Relaxed structures: amorphous SiO2/HfO2 with an oxide layer of 50% Cs and 50% Zr

Each slab has the added oxide between SiO2 below and HfO2 above. Learned potentials melted, quenched and relaxed it. DFT then relaxed only its middle, for up to 12 steps.

A slab (Cs4Hf24O106Si24Zr4), relaxed in r2SCAN:
162
Lattice="10.5 0 0 0 10.5 0 0 0 30" pbc="T T F"
O 2.996 5.014 5.126
O 5.366 3.873 5.527
O 5.246 6.572 5.466
Si 4.455 5.193 5.829
O 0.257 4.085 6.09
O 7.318 8.254 6.061
Si 1.819 4.564 6.193
O 7.016 1.911 6.265
O 10.146 8.079 6.415
O 3.101 0.407 6.647
Si 5.887 7.631 6.551
O 2.465 3.141 6.714
Si 5.922 2.995 6.787
O 4.772 8.794 6.804
O 1.563 6.036 6.857
Si 8.675 8.676 6.899
O 8.685 10.321 6.948
O 2.119 8.527 7.233
Si 8.118 1.306 7.299
Si 0.922 7.451 7.296
Si 3.167 1.871 7.395
O 9.255 2.443 7.41
Si 3.418 9.474 7.38
O 4.739 2.2 7.543
Si 10.026 3.853 7.544
O 4.248 5.209 7.487
O 6.521 4.073 7.878
O 9.201 5.213 7.944
O 6.17 6.789 7.925
O 8.483 7.932 8.324
Si 5.619 5.339 8.397
O 7.323 1.287 8.714
O 0.644 3.569 8.697
Si 9.276 6.598 8.843
O 0.328 7.123 8.789
O 2.486 1.594 8.85
O 3.622 9.763 8.983
Si 3.335 0.627 9.835
O 5.436 5.289 9.988
O 8.938 2.898 10.081
O 4.647 1.429 10.243
Si 8.015 1.553 10.239
Si 0.004 3.313 10.163
O 8.645 6.091 10.23
O 0.794 2.117 10.781
O 8.981 0.413 10.985
O 0.141 4.636 11.097
O 2.509 0.349 11.22
O 6.874 1.845 11.312
Si 4.962 5.791 11.475
O 4.714 7.367 11.53
Si 9.356 5.495 11.563
Cs 1.897 7.9 11.567
Si 5.356 1.49 11.71
O 3.584 4.923 11.799
O 7.41 8.242 11.847
Si 1.572 1.454 11.983
O 9.833 6.857 12.292
O 5.075 0.038 12.358
O 4.77 2.733 12.536
Si 9.437 0.214 12.577
O 8.459 4.661 12.602
O 6.002 5.406 12.682
O 0.506 0.63 12.847
O 2.27 2.635 12.837
Si 8.616 7.842 12.814
Si 3.547 3.704 12.913
Zr 5.713 8.71 12.873
O 9.478 9.175 13.112
O 8.535 1.121 13.518
Si 7.324 5.287 13.635
O 7.885 6.848 13.923
O 3.489 4.41 14.347
O 4.791 7.729 14.342
O 6.868 9.721 14.259
Si 7.356 0.731 14.621
O 6.201 1.85 14.586
O 7.167 4.524 15.015
Zr 3.787 6.268 15.246
O 2.041 7.061 15.425
Cs 3.619 0.664 15.592
Cs 0.194 4.039 15.576
O 7.935 1.016 16.102
Zr 6.91 2.821 16.376
Cs 7.271 7.993 16.529
O 4.524 5.98 16.994
Hf 1.229 7.885 17.138
O 5.166 2.494 17.195
O 10.418 6.317 17.216
O 10.388 9.26 17.215
O 8.502 3.233 17.629
O 3.076 8.523 17.86
O 0.479 0.826 18.938
O 3.218 0.764 18.872
O 3.239 4.105 18.864
O 5.729 0.52 18.959
O 8.458 0.599 18.972
O 0.307 4.144 18.995
O 5.862 4.233 19.009
Hf 4.547 5.768 18.99
O 5.593 7.691 19.004
O 8.576 7.77 18.997
Hf 4.443 2.402 19.113
Hf 9.566 2.353 19.127
Zr 9.862 6.081 19.107
O 0.741 7.714 19.148
Hf 4.325 9.495 19.18
Hf 9.698 9.53 19.161
O 8.104 5.698 20.195
O 2.914 6.148 20.207
Hf 1.785 4.171 20.388
Hf 7.015 0.626 20.48
Hf 1.766 0.769 20.456
O 8.062 2.552 20.459
Hf 7.029 7.669 20.456
O 2.851 9.397 20.555
O 2.819 2.47 20.654
Hf 6.913 4.185 20.689
O 8.024 9.405 20.715
Hf 1.843 7.705 20.809
O 0.325 2.45 20.915
O 5.555 2.406 20.895
O 0.448 5.94 20.945
O 5.62 5.937 20.944
O 5.533 9.4 20.935
O 0.334 9.493 20.92
O 3.758 0.7 22.549
O 9.009 0.7 22.538
O 3.759 4.179 22.547
O 9.01 4.178 22.539
O 3.771 7.689 22.544
O 9.022 7.689 22.534
O 1.039 0.691 22.744
O 6.287 0.691 22.743
O 1.039 4.184 22.745
O 6.288 4.184 22.743
O 1.05 7.687 22.735
O 6.298 7.688 22.731
Hf 5.171 2.438 23.035
Hf 10.422 2.437 23.028
Hf 5.183 5.937 23.025
Hf 10.435 5.935 23.021
Hf 5.182 9.438 23.027
Hf 10.435 9.438 23.019
Hf 2.513 0.688 24.135
Hf 7.766 0.689 24.127
Hf 2.514 4.184 24.134
Hf 7.766 4.184 24.127
Hf 2.52 7.686 24.128
Hf 7.772 7.687 24.119
O 3.809 2.439 24.516
O 9.059 2.438 24.507
O 3.817 5.936 24.498
O 6.627 5.942 24.548
O 9.067 5.936 24.49
O 3.816 9.44 24.499
O 6.628 9.435 24.549
O 9.067 9.44 24.488
O 1.365 2.437 24.557
O 6.617 2.438 24.556
O 1.376 5.94 24.552
O 1.375 9.434 24.551

A slab (Cs4Hf24O106Si24Zr4), relaxed in r2SCAN:
162
Lattice="10.5 0 0 0 10.5 0 0 0 30" pbc="T T F"
O 10.183 8.895 5.231
O 0.717 1.18 5.454
O 9.416 6.224 5.502
O 10.373 3.712 5.58
O 4.187 0.811 5.949
O 7.665 4.291 5.851
Si 0.645 10.102 5.926
O 5.076 3.48 5.994
Si 9.2 7.764 5.997
O 2.51 2.918 6.131
O 7.568 8.087 6.051
O 2.205 9.547 6.082
Si 9.216 4.729 6.156
Si 0.905 2.618 6.257
O 4.89 8.663 6.404
Si 3.995 2.358 6.523
Si 6.223 4.49 6.599
O 5.842 6.102 6.561
Si 3.746 9.859 6.622
Si 6.169 7.696 6.859
O 10.27 10.38 7.259
O 9.73 7.758 7.532
O 9.373 4.705 7.786
O 0.59 2.769 7.877
O 4.166 2.169 8.143
O 6.368 3.982 8.127
O 3.679 10.112 8.242
Si 9.988 9.17 8.273
O 6.127 0.39 8.424
O 6.428 7.874 8.483
Si 10.389 3.931 8.798
Si 4.596 0.791 8.905
O 0.977 9.071 8.893
O 8.571 9.499 8.95
O 8.315 1.538 9.2
Si 7.493 0.148 9.295
O 0.991 4.992 9.31
Si 6.069 4.268 9.665
O 6.569 5.726 9.983
Si 6.799 7.287 9.959
O 4.503 4.235 10.098
O 9.659 3.451 10.162
O 8.326 7.419 10.422
Si 1.34 8.661 10.43
O 4.546 1.115 10.476
Si 8.384 2.516 10.479
O 2.012 7.149 10.456
O 6.957 3.278 10.587
Si 1.249 5.729 10.721
O 7.107 10.317 10.834
O 5.726 7.883 11.071
O 2.399 9.652 11.105
O 10.448 8.608 11.264
O 2.272 4.756 11.539
O 10.368 6.038 11.522
Si 3.861 4.426 11.575
Si 9.414 7.396 11.634
O 8.6 1.674 11.849
Si 4.479 7.307 11.91
Si 4.673 1.501 12.059
Si 7.489 0.512 12.267
O 4.131 3.03 12.342
O 4.556 5.739 12.304
O 6.161 1.375 12.664
Si 2.805 9.686 12.724
O 3.765 0.488 12.88
O 3.768 8.315 12.874
O 8.629 7.487 13.009
Cs 0.889 2.296 13.084
O 7.951 9.993 13.365
O 1.551 9.854 13.611
Si 8.32 8.589 14.271
O 9.71 8.744 14.996
O 7.09 8.166 15.153
O 0.214 1.265 15.283
Cs 6.274 4.228 15.415
Cs 10.478 5.842 15.44
Zr 0.839 9.784 15.663
O 2.188 8.342 15.866
Cs 6.397 0.654 16.059
O 4.938 6.396 16.548
O 8.659 3.173 16.843
O 8.009 5.911 16.916
O 8.842 0.193 17.23
Zr 10.072 1.723 17.171
O 1.943 5.817 17.224
Hf 3.293 7.356 17.235
Hf 6.599 7.38 17.167
O 1.267 0.162 17.339
O 5.051 8.907 17.39
Zr 8.571 4.516 18.39
O 0.147 3.444 18.456
O 7.266 8.589 18.681
O 6.583 3.604 18.755
O 2.954 8.727 18.82
O 3.337 3.671 18.929
O 6.452 6.247 18.923
O 6.641 0.692 18.987
O 10.156 5.911 19.017
O 10.281 8.864 18.974
O 3.311 0.781 19.057
Hf 1.565 4.928 19.053
O 3.485 6.254 19.068
Hf 4.91 10.037 19.145
O 10.25 0.969 19.184
Hf 8.573 10.083 19.264
Zr 5.016 4.798 19.445
Hf 1.454 10.102 19.354
O 8.581 3.386 20.256
Hf 6.76 2.196 20.425
Hf 3.28 2.253 20.496
Hf 10.204 7.418 20.467
Hf 6.874 7.456 20.528
O 5.046 8.616 20.511
Hf 10.325 2.416 20.573
Hf 3.2 7.547 20.589
O 1.524 3.465 20.678
O 1.55 6.136 20.836
O 8.528 8.696 20.828
O 5.054 3.361 20.852
O 1.481 8.661 20.854
O 1.548 0.92 20.978
O 5.012 0.867 20.962
O 8.43 0.909 20.954
O 8.459 6.19 20.988
O 5.046 6.117 21.056
O 3.26 2.047 22.633
O 6.759 2.045 22.634
O 10.266 2.049 22.635
O 3.258 7.297 22.632
O 6.763 7.293 22.629
O 10.27 7.299 22.633
O 3.256 4.769 22.83
O 6.759 4.767 22.826
O 10.26 4.77 22.826
O 3.261 10.02 22.833
O 6.76 10.017 22.827
O 10.262 10.02 22.832
Hf 1.511 0.635 23.119
Hf 5.009 0.633 23.118
Hf 8.509 0.631 23.119
Hf 1.509 5.886 23.116
Hf 5.007 5.881 23.112
Hf 8.508 5.882 23.114
Hf 3.256 3.297 24.218
Hf 6.757 3.295 24.218
Hf 10.259 3.299 24.219
Hf 3.26 8.546 24.218
Hf 6.76 8.543 24.216
Hf 10.263 8.548 24.22
O 1.51 2.005 24.591
O 5.008 2 24.591
O 8.505 2 24.59
O 1.506 4.447 24.645
O 5.008 4.441 24.64
O 8.508 4.443 24.641
O 5.011 7.248 24.585
O 1.51 7.253 24.592
O 8.511 7.25 24.585
O 1.512 9.695 24.648
O 5.012 9.69 24.643
O 8.508 9.692 24.644

A slab (Cs4Hf24O106Si24Zr4), relaxed in r2SCAN:
162
Lattice="10.5 0 0 0 10.5 0 0 0 30" pbc="T T F"
O 1.71 0.561 5.293
O 2.025 3.406 5.42
O 8.828 3.955 5.731
O 2.77 6.049 5.682
O 9.518 6.581 5.672
O 4.935 7.755 5.795
O 2.35 8.626 5.8
O 10.242 9.147 5.766
Si 1.447 2 6.013
O 10.325 1.927 6.136
Si 1.227 9.735 6.136
O 7.623 1.511 6.241
Si 3.375 7.465 6.251
O 7.717 8.217 6.347
Si 2.111 4.739 6.396
Si 8.882 2.516 6.508
Si 9.522 5.212 6.515
Si 9.323 7.994 6.454
Si 6.15 8.318 6.767
O 0.576 4.932 6.894
O 5.924 9.937 6.859
Si 6.875 0.625 7.407
O 2.175 1.933 7.471
O 3.033 4.495 7.692
O 1.116 10.161 7.725
O 8.635 5.38 7.882
O 3.365 7.484 7.876
O 9.944 7.774 7.961
O 8.842 2.826 8.106
O 5.944 7.46 8.147
O 8.086 10.448 8.252
O 5.98 1.523 8.399
Si 1.67 0.915 8.623
Si 8.258 4.146 8.858
Si 4.543 7.228 8.965
O 6.67 3.954 9.081
O 0.488 1.793 9.296
O 4.192 3.179 9.339
Si 3.329 4.509 9.268
Si 5.677 2.66 9.46
Si 10.237 8.12 9.46
O 4.3 5.756 9.587
O 2.886 0.676 9.69
O 10.092 9.733 9.678
Si 8.646 10.431 9.823
O 1.155 7.676 10.084
O 9.222 3.962 10.163
O 4.419 8.223 10.249
Si 9.966 2.499 10.337
O 9.062 7.379 10.292
O 2.179 4.309 10.41
O 8.747 1.419 10.489
O 5.373 1.729 10.805
Si 3.81 1.118 10.986
O 7.937 9.563 11.015
O 0.403 2.687 11.642
Si 1.064 7.666 11.734
Si 8.756 8.236 11.654
Si 1.857 3.405 11.755
Si 4.06 8.625 11.808
O 3.003 2.24 11.873
O 4.03 10.28 11.858
O 0.636 6.184 12.182
O 2.524 8.16 12.226
O 10.307 8.642 12.176
O 7.943 7.433 12.691
O 5.064 8.091 12.917
O 1.786 4.208 13.169
Cs 6.989 0.957 13.312
Si 0.513 5.283 13.543
O 9.69 4.369 13.743
O 6.632 5.362 14.019
Zr 6.566 7.373 14.216
Cs 4.451 3.684 14.687
O 0.681 6.235 14.805
O 7.498 9.11 14.857
Hf 8.15 4.648 15.017
Cs 0.778 1.336 15.179
O 7.172 2.989 15.455
Cs 2.727 8.397 15.647
O 8.346 6.53 15.702
O 5.444 7.355 15.864
O 8.47 0.774 15.951
O 9.931 8.972 16.075
Si 8.42 9.658 16.068
Zr 10.116 6.999 16.523
O 8.863 4.245 17.088
Hf 7.876 2.37 17.245
O 3.875 4.671 17.195
O 4.742 9.934 17.162
O 1.201 6.075 17.351
O 7.695 9.215 17.482
Hf 5.727 8.314 17.55
O 0.996 2.772 17.762
O 2.171 0.127 17.924
Hf 2.052 4.417 17.883
O 9.285 1.34 18.342
O 6.533 4.028 18.285
O 9.489 6.885 18.512
O 4.101 7.228 18.482
O 6.681 1.39 18.592
O 3.574 2.276 18.672
O 6.595 6.581 18.733
Zr 4.06 0.3 18.849
Hf 4.889 5.218 18.825
Hf 8.197 5.222 18.845
Hf 0.779 1.044 18.908
Hf 8.113 10.424 19.343
O 10.24 9.694 19.436
O 6.027 9.299 19.472
O 2.821 4.794 19.666
O 8.313 3.788 20.116
O 3.218 9.445 20.087
Zr 6.667 2.66 20.332
Hf 3.119 7.582 20.295
Hf 9.951 7.874 20.302
Hf 3.316 2.892 20.521
O 5.091 4.007 20.492
Hf 6.664 7.721 20.519
O 1.598 1.617 20.627
O 1.242 6.994 20.713
O 8.25 8.942 20.718
O 4.77 1.383 20.802
O 8.329 6.447 20.77
O 8.002 1.149 20.882
O 4.87 6.671 20.881
O 3.064 2.518 22.525
O 6.564 2.525 22.53
O 10.058 2.521 22.519
O 3.073 7.766 22.52
O 6.579 7.773 22.524
O 10.063 7.767 22.515
O 3.069 5.239 22.721
O 6.568 5.245 22.727
O 10.068 5.239 22.717
O 3.071 10.491 22.712
O 6.569 10.494 22.72
O 10.066 10.494 22.709
Hf 1.317 1.106 22.998
Hf 4.819 1.109 23.011
Hf 8.317 1.113 23.004
Hf 1.318 6.352 23.002
Hf 4.819 6.357 23.009
Hf 8.321 6.36 23.006
Hf 3.065 3.768 24.113
Hf 6.566 3.775 24.117
Hf 10.065 3.769 24.109
Hf 3.071 9.02 24.103
Hf 6.574 9.022 24.109
Hf 10.069 9.021 24.099
O 1.31 2.472 24.474
O 4.812 2.475 24.487
O 8.317 2.479 24.482
O 1.316 4.915 24.536
O 4.813 4.918 24.541
O 8.318 4.923 24.538
O 1.319 7.724 24.468
O 4.824 7.725 24.479
O 8.329 7.729 24.481
O 1.32 10.166 24.524
O 4.819 10.166 24.533
O 8.322 10.172 24.531

A slab (Cs4Hf24O106Si24Zr4), relaxed in r2SCAN:
162
Lattice="10.5 0 0 0 10.5 0 0 0 30" pbc="T T F"
O 8.546 9.016 5.193
O 9.991 1.163 5.39
O 8.214 6.169 5.423
O 1.482 3.083 5.818
O 9.409 3.753 5.836
Si 9.007 10.452 5.945
O 6.736 4.058 6.019
Si 7.879 7.685 5.957
O 2.165 5.665 6.102
O 6.249 7.796 6.112
O 7.59 0.715 6.161
Si 10.462 2.546 6.179
Si 8.198 4.75 6.266
O 4.088 3.887 6.439
O 3.49 7.952 6.405
Si 2.477 4.132 6.587
O 5.176 10.099 6.628
Si 4.969 8.501 6.85
Si 2.273 7.023 7
O 0.841 7.789 7.049
Si 5.566 3.624 7.067
Si 6.334 0.602 7.18
O 9.816 9.944 7.27
O 5.664 2.043 7.38
O 8.616 7.689 7.394
O 10.492 2.224 7.762
Si 10.016 8.405 7.771
O 8.33 4.993 7.883
O 2.137 4.033 8.171
O 4.992 8.235 8.439
O 6.987 0.029 8.545
O 5.89 4.426 8.466
O 2.608 6.528 8.525
Si 7.31 4.896 9.147
Si 0.151 1.716 9.248
Si 2.005 5.202 9.3
O 1.565 0.969 9.356
O 10.237 8.252 9.351
O 9.351 0.837 9.474
O 2.826 9.296 9.561
Si 4.287 8.638 9.832
Si 7.92 0.248 9.862
O 0.458 5.288 9.888
O 8.421 4.093 10.083
O 6.68 5.88 10.302
O 0.21 2.823 10.416
Si 2.017 10.382 10.446
O 2.993 4.975 10.561
O 7.188 1.351 10.738
Si 9.946 4.225 10.654
O 8.379 9.445 10.732
O 5.145 9.727 10.71
O 4.01 7.394 10.778
Si 9.902 8.824 10.835
O 0.66 9.847 11.162
O 5.907 3.543 11.363
O 3.031 0.496 11.573
Si 3.501 6.137 11.611
Si 6.214 5.115 11.688
Si 6.583 2.191 11.944
O 9.972 7.774 12.036
Si 4.517 10.447 12.047
O 9.789 4.382 12.265
O 4.844 5.635 12.357
O 5.41 1.223 12.55
O 2.3 6.375 12.631
O 7.373 5.242 12.789
O 7.754 2.655 12.972
O 4.359 9.353 13.199
Cs 2.57 3.162 13.325
Si 8.485 4.131 13.279
Zr 0.87 7.491 13.477
O 1.852 9.116 14.042
Si 3.422 9.167 14.574
O 8.797 4.306 14.795
O 10.372 6.733 14.888
Cs 7 7.234 15.227
O 3.768 7.74 15.226
O 3.751 10.462 15.465
O 0.802 3.595 15.64
Cs 0.051 0.479 16.035
O 3.682 4.861 16.025
Zr 10.123 5.192 16.251
Zr 2.334 3.754 16.919
Cs 6.538 2.431 16.959
Zr 3.78 6.727 17.036
O 1.482 5.781 17.168
O 8.578 5.639 17.329
O 2.548 1.763 17.386
O 5.566 5.966 17.496
O 2.074 9.14 17.45
Hf 3.644 10.312 17.52
O 4.958 8.634 17.689
O 0.635 3.706 18.446
O 7.953 0.113 18.763
O 5.211 0.466 18.754
Hf 6.987 5.683 18.849
O 0.221 0.342 18.938
O 3.055 4.152 18.901
O 2.93 7.074 18.93
O 7.669 3.846 19.032
O 7.696 7.583 19.021
O 0.224 7.352 19.105
Hf 6.521 9.319 19.162
Hf 1.385 1.962 19.332
Hf 1.326 5.588 19.298
O 2.734 0.23 19.416
Hf 1.257 9.085 19.376
O 5.176 5.737 20.244
Hf 9.051 0.41 20.439
O 10.281 2.222 20.526
O 10.231 5.399 20.521
Hf 9.167 7.367 20.523
Hf 4.272 0.698 20.619
O 5.157 2.441 20.561
Hf 8.9 3.747 20.578
Hf 4.07 4.048 20.61
Hf 3.951 7.404 20.636
O 5.028 9.134 20.595
O 10.174 9.161 20.747
O 7.785 5.692 20.938
O 2.602 2.226 20.964
O 2.553 5.638 21.035
O 2.396 8.755 21.012
O 7.662 9.235 20.985
O 7.845 2.031 21.095
O 3.667 0.368 22.656
O 8.919 0.37 22.664
O 3.666 3.872 22.657
O 8.916 3.873 22.664
O 3.668 7.37 22.656
O 8.919 7.369 22.663
O 1.139 0.375 22.855
O 6.391 0.377 22.855
O 1.138 3.875 22.853
O 6.391 3.876 22.856
O 1.14 7.374 22.855
O 6.392 7.376 22.857
Hf 2.253 2.126 23.14
Hf 7.505 2.126 23.147
Hf 2.255 5.625 23.141
Hf 7.506 5.625 23.149
Hf 2.256 9.124 23.141
Hf 7.507 9.126 23.148
Hf 4.918 0.374 24.241
Hf 10.171 0.374 24.248
Hf 4.919 3.874 24.242
Hf 10.171 3.874 24.247
Hf 4.919 7.375 24.242
Hf 10.171 7.374 24.247
O 3.624 2.123 24.611
O 8.875 2.126 24.62
O 3.626 5.626 24.612
O 8.876 5.626 24.623
O 3.625 9.122 24.614
O 8.877 9.122 24.622
O 0.817 2.126 24.669
O 6.065 2.125 24.669
O 0.819 5.624 24.667
O 6.066 5.624 24.67
O 0.817 9.126 24.667
O 6.065 9.127 24.669

A slab (Cs4Hf24O106Si24Zr4), relaxed in r2SCAN:
162
Lattice="10.5 0 0 0 10.5 0 0 0 30" pbc="T T F"
O 1.194 2.421 5.298
O 9.444 0.815 5.657
O 3.773 2.955 5.723
O 1.853 4.984 5.68
O 1.628 7.661 5.776
O 5.391 8.342 5.932
Si 2.246 3.444 6.016
O 3.962 6.274 6.002
O 7.312 9.922 5.956
O 5.031 0.62 6.072
Si 0.433 1.247 6.12
O 1.341 10.381 6.077
O 9.752 8.802 6.246
Si 2.404 6.354 6.37
O 6.418 5.698 6.503
Si 0.856 8.887 6.514
Si 5.823 9.786 6.545
Si 8.786 10.09 6.509
Si 4.861 2.137 6.63
O 6.269 3.005 6.642
Si 5.295 6.881 6.645
Si 6.443 4.4 7.495
O 0.125 1.775 7.623
O 2.088 3.343 7.614
O 2.34 6.485 8
O 1.108 8.76 8.111
O 8.699 10.322 8.124
O 4.353 1.982 8.181
O 5.27 7.155 8.247
O 5.719 9.681 8.174
O 5.158 4.375 8.49
O 7.704 4.504 8.526
Si 0.986 2.712 8.603
Si 1.553 7.498 9.013
Si 5.941 8.342 9.103
Si 4.426 3.19 9.313
O 0.121 3.906 9.25
O 7.552 8.173 9.271
Si 8.412 9.561 9.549
O 1.643 1.677 9.653
O 0.406 6.582 9.674
O 3.1 3.891 9.968
Si 7.735 4.551 10.138
O 2.514 8.018 10.2
Si 0.048 5.137 10.267
O 5.088 8.587 10.429
O 9.73 9.301 10.455
O 7.38 10.373 10.526
O 7.76 2.991 10.626
O 5.207 2.673 10.657
O 9.026 5.29 10.748
O 6.492 5.311 10.91
O 3.164 10.43 11.043
Si 2.011 1.075 11.102
Si 3.61 8.84 11.073
Si 2.442 3.913 11.46
O 0.957 4.583 11.472
Si 6.524 2.641 11.612
O 0.696 0.535 11.803
O 2.483 2.375 11.995
Si 10.182 9.768 11.998
Si 7.319 10.403 12.161
O 3.157 4.983 12.376
O 6.548 1.297 12.471
Si 6.524 5.33 12.569
O 3.842 8.353 12.583
O 8.854 10.492 12.665
O 6.675 3.727 12.847
O 0.318 8.743 12.98
O 6.525 9.334 13.028
O 7.269 6.624 13.11
O 5.18 5.599 13.489
Zr 5.469 7.796 13.701
Si 3.616 5.248 13.905
Cs 10.179 6.304 14.004
Cs 2.616 10.279 14.543
O 3.254 6.632 14.642
O 3.228 3.93 14.763
Cs 5.58 2.43 15.55
O 0.005 3.777 15.592
O 5.219 8.186 15.555
Cs 9.607 10.402 15.878
Zr 1.876 3.668 16.252
O 7.843 5.207 16.648
Hf 3.815 7.032 16.636
O 2.005 1.798 16.781
O 2.479 8.585 16.845
O 2.089 5.55 16.925
O 5.052 5.478 16.995
O 8.033 2.185 17.088
Zr 9.108 3.811 17.059
Hf 6.61 5.459 18.24
O 0.369 3.634 18.394
O 5.666 7.419 18.502
O 8.388 10.378 18.549
O 0.621 0.029 18.594
O 3.17 0.108 18.597
O 5.846 3.403 18.569
O 2.923 3.606 18.564
O 5.899 0.114 18.681
O 3.137 6.992 18.674
O 0.59 7.153 18.677
Hf 1.988 8.87 18.737
Hf 1.981 1.688 18.808
Hf 7.122 1.749 18.903
O 8.16 6.96 18.948
Hf 1.859 5.404 18.958
O 8.343 4.164 19.067
Zr 7.15 8.814 19.106
Hf 9.77 0.035 20.097
Hf 4.477 3.594 20.086
Hf 9.782 7.223 20.148
Hf 4.482 0.111 20.151
Hf 9.82 3.464 20.192
Hf 4.492 7.084 20.187
O 8.626 1.789 20.262
O 3.366 8.842 20.33
O 3.379 1.86 20.355
O 5.847 5.392 20.421
O 0.643 1.863 20.521
O 0.334 5.322 20.549
O 3.266 5.311 20.454
O 5.884 1.854 20.639
O 0.6 8.853 20.597
O 8.592 8.881 20.553
O 5.868 8.834 20.67
O 4.699 0.098 22.27
O 9.95 0.101 22.27
O 4.701 3.598 22.273
O 9.951 3.599 22.271
O 4.699 7.101 22.272
O 9.949 7.101 22.27
O 1.978 0.092 22.467
O 7.228 0.092 22.467
O 1.979 3.592 22.468
O 7.228 3.593 22.468
O 1.978 7.091 22.467
O 7.229 7.091 22.469
Hf 0.865 1.842 22.756
Hf 6.115 1.841 22.755
Hf 0.866 5.342 22.755
Hf 6.116 5.343 22.757
Hf 0.866 8.842 22.753
Hf 6.115 8.842 22.756
Hf 3.451 0.09 23.855
Hf 8.701 0.092 23.856
Hf 3.451 3.591 23.857
Hf 8.702 3.593 23.857
Hf 3.45 7.091 23.857
Hf 8.702 7.092 23.855
O 4.747 1.844 24.228
O 9.997 1.847 24.229
O 4.746 5.346 24.228
O 9.997 5.347 24.226
O 4.746 8.847 24.229
O 9.997 8.847 24.226
O 2.306 1.841 24.282
O 7.556 1.842 24.28
O 2.305 5.341 24.282
O 7.556 5.342 24.284
O 2.306 8.841 24.28
O 7.557 8.842 24.281

A slab (Cs4Hf24O106Si24Zr4), relaxed in r2SCAN:
162
Lattice="10.5 0 0 0 10.5 0 0 0 30" pbc="T T F"
O 4.05 3.231 5.282
O 6.595 4.036 5.354
O 1.349 4.02 5.534
O 7.47 6.649 5.545
O 6.12 1.372 5.691
O 5.039 7.69 5.7
O 3.249 5.728 5.765
Si 5.555 2.891 5.867
O 6.96 9.418 5.902
Si 2.902 4.169 6.014
O 9.084 4.483 5.953
Si 7.578 5.099 6.119
Si 6.583 7.89 6.181
O 8.576 0.774 6.373
Si 0.034 3.964 6.519
Si 3.808 7.034 6.529
Si 7.029 0.372 6.628
O 2.605 8.134 6.638
O 0.008 2.388 6.907
O 0.534 10.145 6.871
Si 9.966 0.881 7.183
O 5.448 2.96 7.473
Si 1.488 8.949 7.524
O 2.979 3.756 7.606
O 0.316 5.029 7.71
O 6.995 5.216 7.654
O 6.71 7.757 7.805
O 4.504 6.445 7.903
O 0.514 7.755 8.08
O 6.599 0.377 8.252
Si 4.164 3.02 8.43
Si 6.077 6.374 8.372
O 2.411 9.719 8.61
O 9.461 0.794 8.713
Si 0.559 6.25 8.721
O 3.743 1.508 8.838
O 2.001 6.104 9.424
Si 2.678 0.531 9.508
O 1.411 1.501 9.458
O 4.757 3.777 9.703
Si 6.359 0.234 9.862
Si 10.389 1.477 9.863
O 9.904 6.278 9.882
O 5.973 6.181 10.002
O 10.012 3.018 10.163
O 7.517 3.609 10.151
O 5.285 9.546 10.171
O 5.846 1.62 10.588
Si 6.002 3.22 10.595
O 7.711 10.447 10.708
Si 2.456 6.516 10.923
O 3.135 7.989 10.919
O 3.091 0.067 11.007
Si 8.804 3.47 11.132
O 10.216 0.57 11.172
Si 4.07 9.277 11.252
O 3.612 5.506 11.373
Si 5.232 5.666 11.402
Si 9.996 6.256 11.509
Si 8.727 0.565 11.809
O 5.786 4.182 11.893
O 9.27 4.819 11.928
O 1.106 6.369 11.852
O 8.452 2.181 12.127
O 9.25 7.476 12.261
O 5.555 6.669 12.579
O 4.658 9.123 12.744
O 8.849 10.101 13.057
Si 8.675 8.506 13.415
Si 5.528 7.966 13.563
O 7.089 8.354 13.577
O 9.364 8.348 14.837
O 4.96 7.635 14.999
Cs 8.345 3.517 15.103
Cs 4.54 3.91 15.568
O 6.79 10.458 15.68
O 1.691 3.714 15.791
Cs 1.425 7.2 16.034
Cs 1.702 0.539 16.098
Zr 8.192 9.247 16.374
O 6.911 6.195 16.956
O 9.97 5.276 17.078
Zr 5.188 7.416 17.101
O 10.004 2.378 17.24
O 4.099 1.704 17.348
Zr 5.698 0.477 17.372
O 6.957 2.061 17.435
Zr 0.838 3.847 17.413
O 3.839 5.986 17.373
O 4.048 9.159 17.369
O 6.7 8.944 17.744
O 9.079 10.435 17.685
O 9.183 7.87 17.757
Hf 8.459 6.018 18.142
Hf 8.583 1.854 18.535
O 2.372 3.845 18.859
O 2.116 0.298 19.05
O 4.911 3.89 19.145
O 8.178 3.977 19.084
O 2.11 7.513 19.061
O 4.778 7.369 19.235
O 4.753 0.349 19.32
Hf 3.675 2.206 19.357
Hf 3.648 5.529 19.393
Hf 3.478 9.13 19.373
Hf 8.496 9.061 19.363
O 7.398 0.372 19.46
O 7.582 7.209 19.623
O 10.234 2.094 20.064
O 10.305 5.722 20.058
O 10.278 9.161 20.265
Hf 1.039 0.497 20.675
Hf 6.322 3.863 20.682
Hf 9.463 4.001 20.729
Hf 1.032 7.303 20.672
Hf 6.022 0.297 20.95
O 5.232 2.168 20.911
O 5.245 5.578 20.933
Hf 6.048 7.413 20.904
O 4.937 9.097 20.957
O 2.462 1.886 21.085
O 2.457 5.88 21.081
O 2.223 9.155 21.145
O 7.85 2.455 21.158
O 7.466 9.13 21.227
O 7.874 5.247 21.251
O 4.12 0.377 22.793
O 9.368 0.378 22.786
O 4.117 3.874 22.794
O 9.367 3.875 22.788
O 4.115 7.372 22.787
O 9.364 7.373 22.782
O 1.59 0.377 22.987
O 6.837 0.373 22.984
O 1.587 3.875 22.988
O 6.836 3.872 22.986
O 1.583 7.375 22.977
O 6.835 7.374 22.976
Hf 2.704 2.126 23.278
Hf 7.952 2.123 23.271
Hf 2.701 5.626 23.271
Hf 7.951 5.624 23.265
Hf 2.701 9.124 23.269
Hf 7.951 9.123 23.263
Hf 0.114 0.373 24.374
Hf 5.365 0.371 24.378
Hf 0.112 3.874 24.377
Hf 5.365 3.873 24.379
Hf 0.112 7.374 24.369
Hf 5.364 7.372 24.371
O 9.315 2.126 24.748
O 4.065 5.627 24.749
O 9.314 5.629 24.744
O 4.067 9.122 24.744
O 9.316 9.125 24.739
O 1.258 2.125 24.801
O 4.066 2.127 24.757
O 6.509 2.121 24.797
O 1.256 5.627 24.795
O 6.509 5.625 24.793
O 1.258 9.121 24.793
O 6.51 9.12 24.793
